Relaxed structures from a DFT study of a free-standing (111) film of 5 cation layers cut from polar orthorhombic (Pca21) HfO2; polar axis c, with 3 H2O taken up on each face per 45 Å² cell

They can include metastable forms, forms that only their symmetry keeps from distorting, and reference structures, such as a clean host or a free molecule. Many lattices were held, and may come from another functional. Learned potentials proposed many of the starting structures, and made any amorphous part.

A film (12 H, 20 Hf and 46 O atoms), relaxed in r2SCAN+rVV10:
78
Lattice="7.1084 0 0 3.5377 6.319 0 0 0 31.3" pbc="T T F"
H 3.54 5.193 7.013
H 2.373 3.327 7.485
H 7.894 3.252 7.599
O 3.611 4.405 7.559
O 1.602 2.737 7.74
H 5.786 4.235 7.654
H 8.406 5.885 7.935
O 6.564 4.686 8.015
H 5.303 6.071 8.231
O 1.103 0.159 8.825
O 8.745 5.943 8.836
O 3.708 2.551 9.291
Hf 3.503 4.761 9.614
Hf 1.873 1.8 9.84
O 6.921 2.497 9.765
Hf 7.108 4.612 10.018
Hf 5.239 1.444 10.073
O 8.979 3.833 10.513
O 3.38 0.296 10.567
O 5.159 4.408 10.675
O 6.485 0.021 10.969
O 1.585 1.543 11.85
O 4.706 2.019 11.906
O 7.177 4.559 12.188
Hf 3.432 0.476 12.728
Hf 5.35 3.728 12.839
O 3.368 4.442 12.831
Hf 8.77 3.382 12.935
Hf 7.088 0.255 12.953
O 6.902 2.275 13.506
O 5.374 5.77 13.519
O 5.143 0.05 13.657
O 2.878 2.027 13.984
O 5.104 3.484 14.85
O 8.199 4.007 14.792
O 7.165 0.222 15.14
Hf 6.975 2.449 15.661
O 3.351 0.105 15.784
Hf 8.876 5.679 15.795
Hf 5.178 5.355 15.901
Hf 3.539 2.246 15.955
O 5.382 1.416 16.487
O 3.311 4.256 16.478
O 1.568 2.04 16.617
O 6.433 4.012 16.928
O 8.657 5.472 17.827
O 4.592 5.984 17.752
O 3.598 2.22 18.107
Hf 1.754 1.351 18.71
O 6.881 2.079 18.729
Hf 3.394 4.439 18.676
Hf 5.179 1.023 18.866
Hf 7.063 4.207 18.897
O 8.892 3.385 19.43
O 6.815 6.237 19.35
O 5.116 4.005 19.58
O 9.944 6.001 19.958
O 1.54 1.125 20.742
O 4.555 1.643 20.709
O 7.16 4.257 21.083
Hf 3.3 0.079 21.479
Hf 5.272 3.338 21.736
O 3.239 4.029 21.667
Hf 8.655 2.939 21.811
Hf 10.548 6.22 21.928
O 6.796 1.933 22.285
O 5.269 5.395 22.268
O 8.536 6.11 22.62
O 2.729 1.54 22.897
H 8.37 5.294 23.19
H 3.409 2 23.445
O 4.78 3.046 23.724
O 8.4 3.836 23.687
H 4.205 4.812 24.149
O 3.484 5.477 24.119
H 5.394 2.44 24.151
H 7.741 3.48 24.287
H 9.804 4.919 24.284

A film (12 H, 20 Hf and 46 O atoms), relaxed in r2SCAN+rVV10:
78
Lattice="7.1084 0 0 3.5377 6.319 0 0 0 31.1" pbc="T T F"
H 4.13 4.088 7.001
H 2.254 3.336 7.313
O 3.359 4.562 7.333
H 6.378 5.175 7.282
H 7.797 3.17 7.443
O 1.535 2.669 7.536
H 0.867 0.286 7.708
H 8.776 5.877 7.67
O 6.546 4.394 7.815
O 1.143 0.157 8.621
O 8.758 5.977 8.628
O 3.738 2.575 9.07
Hf 3.511 4.769 9.415
Hf 1.903 1.812 9.649
O 6.938 2.501 9.624
Hf 7.099 4.622 9.792
Hf 5.258 1.454 9.878
O 8.984 3.841 10.278
O 3.392 0.304 10.352
O 5.162 4.457 10.494
O 6.475 0.019 10.793
O 1.607 1.548 11.652
O 4.698 2.036 11.703
O 7.196 4.568 11.983
Hf 3.444 0.479 12.528
Hf 5.365 3.737 12.64
O 3.374 4.443 12.641
Hf 8.778 3.386 12.746
Hf 7.098 0.256 12.761
O 6.91 2.279 13.304
O 5.388 5.774 13.324
O 5.151 0.063 13.468
O 2.881 2.024 13.792
O 8.205 4.011 14.597
O 5.114 3.486 14.651
O 7.174 0.226 14.946
Hf 6.982 2.451 15.466
O 3.359 0.107 15.598
Hf 8.884 5.683 15.603
Hf 5.187 5.355 15.707
Hf 3.546 2.247 15.76
O 5.39 1.419 16.293
O 3.319 4.258 16.282
O 1.574 2.046 16.424
O 6.439 4.012 16.734
O 8.665 5.473 17.633
O 4.599 5.985 17.557
O 3.605 2.222 17.913
Hf 1.762 1.353 18.515
O 6.888 2.081 18.537
Hf 3.401 4.44 18.482
Hf 5.186 1.026 18.673
Hf 7.071 4.209 18.703
O 8.899 3.387 19.237
O 6.823 6.239 19.157
O 5.123 4.007 19.387
O 9.951 6.003 19.764
O 1.547 1.127 20.548
O 4.563 1.645 20.515
O 7.167 4.259 20.89
Hf 3.307 0.082 21.285
Hf 5.28 3.34 21.543
O 3.247 4.031 21.472
Hf 8.663 2.941 21.617
Hf 10.556 6.223 21.734
O 6.805 1.935 22.092
O 5.277 5.397 22.077
O 8.543 6.113 22.424
O 2.736 1.542 22.705
H 8.377 5.3 22.997
H 3.417 2.003 23.251
O 4.787 3.045 23.531
O 8.41 3.839 23.494
O 3.487 5.477 23.921
H 5.402 2.44 23.957
H 4.213 4.817 23.955
H 7.759 3.479 24.099
H 9.81 4.911 24.08

A film (12 H, 20 Hf and 46 O atoms), relaxed in r2SCAN+rVV10:
78
Lattice="7.1084 0 0 3.5377 6.319 0 0 0 31.3" pbc="T T F"
H 3.544 5.202 6.991
H 2.377 3.338 7.463
O 3.615 4.414 7.537
H 7.897 3.264 7.577
H 5.79 4.244 7.632
O 1.605 2.748 7.718
H 8.41 5.895 7.913
O 6.568 4.695 7.993
H 5.305 6.082 8.207
O 1.106 0.169 8.803
O 8.749 5.953 8.814
O 3.712 2.56 9.269
Hf 3.507 4.77 9.592
O 6.925 2.507 9.744
Hf 1.877 1.809 9.819
Hf 7.112 4.622 9.996
Hf 5.244 1.454 10.052
O 3.384 0.305 10.545
O 8.983 3.842 10.491
O 5.163 4.418 10.653
O 6.489 0.031 10.948
O 1.59 1.553 11.829
O 4.709 2.029 11.885
O 7.181 4.57 12.167
Hf 3.436 0.485 12.706
Hf 5.354 3.736 12.818
O 3.371 4.451 12.812
Hf 7.093 0.266 12.933
Hf 8.773 3.392 12.915
O 6.907 2.285 13.486
O 5.379 5.779 13.499
O 5.148 0.061 13.636
O 2.879 2.035 13.962
O 5.109 3.49 14.827
O 8.199 4.018 14.772
O 7.171 0.235 15.12
Hf 6.98 2.459 15.646
O 3.356 0.115 15.759
Hf 8.881 5.691 15.772
Hf 3.542 2.251 15.931
Hf 5.186 5.363 15.877
O 3.316 4.266 16.444
O 5.386 1.425 16.471
O 1.573 2.056 16.603
O 6.426 4.018 16.915
O 4.601 5.995 17.727
O 8.657 5.474 17.8
O 3.6 2.234 18.082
Hf 3.397 4.442 18.624
Hf 1.763 1.357 18.704
O 6.886 2.088 18.726
Hf 5.173 1.036 18.854
Hf 7.067 4.217 18.888
O 6.827 6.244 19.329
O 8.907 3.394 19.429
O 5.105 4.025 19.574
O 9.947 6.005 19.906
O 1.584 1.11 20.738
O 4.509 1.657 20.696
O 7.177 4.306 21.055
Hf 3.339 0.073 21.488
Hf 5.276 3.356 21.733
O 3.226 4.072 21.742
Hf 8.647 2.956 21.794
Hf 10.577 6.229 21.849
O 6.771 1.956 22.059
O 5.278 5.405 22.292
O 8.605 6.096 22.645
O 2.73 1.528 22.943
H 8.466 5.263 23.21
H 3.457 1.946 23.459
O 8.214 3.766 23.627
O 4.968 2.973 23.725
H 7.354 3.593 24.029
O 0.239 0.308 24.12
H 1.128 0.708 24.15
H 4.49 3.662 24.198
H 6.719 1.024 24.309
